Relaxed surfaces of HfNbO4 (Cmmm)

Miller indices refer to the conventional cell with roughly a = 6.8 Å, b = 6.8 Å, c = 3.1 Å. A slab's termination, or an adsorbate's site, needn't be the most stable one. Unless it was free, the lattice is the bulk crystal's, which may come from another functional.

A (100) slab (8 Hf, 8 Nb and 32 O atoms), relaxed in r2SCAN+rVV10:
48
Lattice="3.1771 0 0 0 13.528 0 0 0 27.8712" pbc="T T F"
O 0 3.407 7.5
O 0 10.171 7.5
Nb 1.589 3.412 8.572
Nb 1.589 10.176 8.572
O 1.589 1.308 8.666
O 1.589 5.513 8.657
O 1.589 8.072 8.666
O 1.589 12.277 8.657
Hf 0 0.028 9.02
Hf 0 6.792 9.02
O 0 3.416 10.053
O 0 10.18 10.053
O 0 0.01 10.948
O 0 6.774 10.948
Hf 0 3.393 12.081
Hf 0 10.157 12.081
O 1.589 2.064 12.194
O 1.589 4.76 12.193
O 1.589 8.828 12.194
O 1.589 11.524 12.193
Nb 1.589 0.008 12.377
Nb 1.589 6.772 12.377
O 0 0.113 13.643
O 0 6.877 13.643
O 0 3.423 14.228
O 0 10.187 14.228
Nb 1.589 3.528 15.494
Nb 1.589 10.292 15.494
O 1.589 1.471 15.677
O 1.589 5.539 15.678
O 1.589 8.235 15.677
O 1.589 12.303 15.678
Hf 0 0.143 15.79
Hf 0 6.907 15.79
O 0 3.525 16.924
O 0 10.289 16.924
O 0 0.119 17.818
O 0 6.883 17.818
Hf 0 3.508 18.851
Hf 0 10.272 18.851
O 1.589 2.228 19.205
O 1.589 4.786 19.214
O 1.589 8.992 19.205
O 1.589 11.55 19.214
Nb 1.589 0.124 19.299
Nb 1.589 6.888 19.299
O 0 0.129 20.371
O 0 6.893 20.371

A (010) slab (8 Hf, 8 Nb and 32 O atoms), relaxed in r2SCAN+rVV10:
48
Lattice="3.1771 0 0 0 13.6302 0 0 0 27.8271" pbc="T T F"
O 1.589 6.771 7.329
O 1.589 13.587 7.329
Hf 0 6.78 8.445
Hf 0 13.595 8.445
O 0 2.119 8.631
O 0 8.934 8.631
O 0 4.625 8.659
O 0 11.44 8.659
Nb 1.589 3.365 9.097
Nb 1.589 10.18 9.097
O 1.589 6.793 10.035
O 1.589 13.608 10.035
O 1.589 3.339 10.979
O 1.589 10.154 10.979
Nb 1.589 6.715 11.931
Nb 1.589 13.53 11.931
O 0 1.251 12.189
O 0 5.394 12.242
O 0 8.066 12.189
O 0 12.209 12.242
Hf 0 3.305 12.476
Hf 0 10.12 12.476
O 1.589 3.304 13.69
O 1.589 10.119 13.69
O 1.589 6.766 14.137
O 1.589 13.581 14.137
Hf 0 6.765 15.351
Hf 0 13.58 15.351
O 0 2.004 15.638
O 0 4.676 15.585
O 0 8.819 15.638
O 0 11.491 15.585
Nb 1.589 3.355 15.896
Nb 1.589 10.17 15.896
O 1.589 6.731 16.848
O 1.589 13.547 16.849
O 1.589 3.277 17.792
O 1.589 10.093 17.792
Nb 1.589 6.705 18.73
Nb 1.589 13.52 18.73
O 0 1.136 19.196
O 0 5.445 19.168
O 0 7.951 19.196
O 0 12.26 19.168
Hf 0 3.29 19.383
Hf 0 10.105 19.383
O 1.589 3.299 20.498
O 1.589 10.114 20.498
